Relaxed crystal structures

Hf5Ge2Si2 (Cmce), relaxed in r2SCAN:
{"group": "Cmce", "cell": {"a": 13.486, "b": 7.048, "c": 7.008}, "sites": [["Hf", "4a", 0, 0, 0], ["Hf", "16g", 0.1337, 0.1683, 0.3323], ["Ge", "8d", 0.2054, 0, 0], ["Si", "8f", 0, 0.1262, 0.6255]]}

Hf5Ge2Si2 (Pnma), relaxed in r2SCAN:
{"group": "Pnma", "cell": {"a": 6.942, "b": 13.388, "c": 7.03}, "sites": [["Hf", "4c", 0.3157, 0.25, -0.004], ["Hf", "8d", 0.1415, 0.1257, 0.3313], ["Hf", "8d", -0.0161, 0.1008, 0.8222], ["Si", "4c", 0.94, 0.25, 0.1087], ["Si", "4c", 0.1844, 0.25, 0.6371], ["Ge", "8d", 0.1994, 0.9604, 0.5333]]}
